Relaxed structures: Hg0.25Zn0.75Se0.625Te0.375/CdSe on GaSb(110)

Each layer is strained to the substrate's lattice, and an alloy is one quasirandom cell.

Bulk Hg0.25Zn0.75Se0.625Te0.375, strained in its (110) plane (4 Hg, 10 Se, 6 Te and 12 Zn atoms), relaxed in r2SCAN+rVV10:
32
Lattice="8.6394 0 0 0 12.218 0 0 0 8.2253" pbc="T T T"
Zn 0.025 6.185 1.073
Se 2.124 10.645 1.078
Te 6.504 10.677 1.075
Zn 4.199 12.043 1.098
Se 2.142 4.798 1.185
Se 6.505 4.801 1.167
Zn 4.306 6.082 1.162
Zn 0.095 12.188 1.177
Se 0.023 1.724 2.976
Zn 2.095 3.136 3.046
Zn 6.548 3.129 3.032
Se 0.046 7.757 2.974
Zn 6.477 8.931 3.028
Te 4.291 1.579 3.067
Se 4.303 7.648 3.063
Zn 2.202 9.1 3.054
Se 2.258 4.681 4.98
Se 6.365 4.654 5.001
Zn 4.305 6.096 4.995
Hg 0.027 12.137 5.012
Hg 8.621 6.136 5.117
Se 2.227 10.514 5.101
Te 6.393 10.505 5.108
Zn 4.209 12.031 5.055
Te 4.284 1.333 7.189
Hg 2.255 3.259 7.234
Te 4.296 7.581 7.209
Zn 2.106 9.175 7.231
Te 0.056 1.523 7.289
Hg 6.422 3.158 7.252
Se 0.044 7.706 7.313
Zn 6.562 9.011 7.265

A superlattice of the two layers (32 Cd, 8 Hg, 52 Se, 12 Te and 24 Zn atoms), relaxed in r2SCAN:
128
Lattice="8.6394 0 0 0 12.218 0 0 0 33.7567" pbc="T T T"
Zn 4.215 0.02 0.978
Zn 0.023 6.132 1.039
Te 6.496 10.841 1.027
Zn 0.092 0.128 1.069
Se 2.158 4.772 1.078
Se 6.493 4.78 1.101
Zn 4.311 6.116 1.054
Se 2.142 10.845 1.13
Se 0.021 1.818 2.915
Se 0.045 7.818 2.861
Zn 6.473 9.016 2.924
Te 4.29 1.665 3.038
Zn 2.102 3.222 3.011
Zn 6.538 3.202 3.019
Se 4.302 7.705 2.952
Zn 2.204 9.184 3.002
Se 2.246 4.779 4.927
Zn 4.303 6.181 4.91
Hg 0.009 12.201 4.922
Se 6.365 4.748 4.959
Hg 8.61 6.248 5.043
Te 6.382 10.563 5.037
Zn 4.186 12.085 4.996
Se 2.211 10.574 5.062
Te 4.277 1.406 7.127
Te 4.292 7.662 7.133
Te 0.054 1.585 7.21
Hg 6.426 3.221 7.19
Hg 2.247 3.332 7.164
Zn 6.555 9.1 7.212
Zn 2.101 9.249 7.189
Se 0.035 7.789 7.257
Zn 0.016 6.264 9.233
Se 2.116 10.724 9.243
Zn 0.086 0.049 9.338
Se 2.137 4.876 9.343
Se 6.498 4.872 9.322
Zn 4.305 6.161 9.304
Te 6.493 10.753 9.263
Zn 4.186 12.123 9.265
Se 0.017 1.801 11.134
Se 0.038 7.834 11.135
Te 4.279 1.654 11.241
Zn 2.087 3.219 11.203
Zn 6.54 3.199 11.182
Se 4.298 7.723 11.213
Zn 6.47 9.012 11.229
Zn 2.195 9.172 11.203
Se 6.359 4.731 13.139
Zn 4.299 6.161 13.134
Se 2.245 4.753 13.155
Se 2.217 10.594 13.24
Zn 4.191 12.101 13.227
Hg 0.023 12.217 13.167
Hg 8.607 6.215 13.275
Te 6.386 10.595 13.321
Hg 6.416 3.189 15.323
Te 4.3 7.671 15.318
Zn 2.109 9.21 15.329
Te 4.292 1.386 15.371
Hg 2.265 3.293 15.371
Se 0.019 7.831 15.431
Te 0.045 1.589 15.451
Zn 6.535 9.121 15.503
Cd 0.001 6.192 17.535
Se 2.143 10.487 17.455
Se 6.494 10.489 17.543
Se 6.498 4.622 17.59
Cd 0.002 12.049 17.626
Se 2.144 4.638 17.654
Cd 4.324 6.119 17.651
Cd 4.314 12.002 17.652
Se 4.33 1.433 19.722
Se 8.638 1.416 19.749
Cd 2.154 2.956 19.708
Cd 6.496 2.984 19.682
Cd 2.153 9.092 19.724
Se 0.007 7.566 19.798
Se 4.324 7.595 19.835
Cd 6.498 9.087 19.791
Se 2.171 4.468 21.897
Se 6.485 4.471 21.892
Cd 0.011 5.996 21.927
Cd 4.325 6.005 21.948
Se 2.168 10.63 21.891
Se 6.484 10.644 21.922
Cd 4.321 12.175 21.925
Cd 0.01 12.164 21.953
Se 0.008 1.459 24.115
Se 4.325 1.457 24.098
Cd 2.167 2.987 24.088
Cd 6.486 2.988 24.088
Se 0.012 7.549 24.074
Se 4.324 7.55 24.097
Cd 2.168 9.093 24.055
Cd 6.487 9.076 24.054
Se 2.166 10.598 26.245
Se 6.489 10.612 26.212
Se 2.166 4.507 26.251
Se 6.488 4.507 26.259
Cd 0.009 6.041 26.253
Cd 4.325 6.038 26.273
Cd 0.012 12.138 26.271
Cd 4.324 12.133 26.251
Se 0.002 1.439 28.438
Se 4.328 1.439 28.413
Cd 2.165 2.962 28.401
Cd 6.485 2.979 28.425
Se 0.005 7.56 28.42
Se 4.326 7.562 28.436
Cd 2.165 9.095 28.43
Cd 6.486 9.091 28.367
Se 6.485 10.616 30.523
Se 2.171 4.498 30.553
Se 6.479 4.489 30.602
Cd 0.007 6.015 30.57
Cd 4.324 6.036 30.6
Se 2.167 10.61 30.609
Cd 0.007 12.15 30.621
Cd 4.325 12.156 30.595
Cd 6.495 9.03 32.644
Se 0.026 1.482 32.78
Se 4.305 1.475 32.759
Cd 6.485 3.03 32.833
Cd 2.166 3.067 32.78
Se 0.03 7.512 32.757
Se 4.3 7.53 32.795
Cd 2.153 9.13 32.813
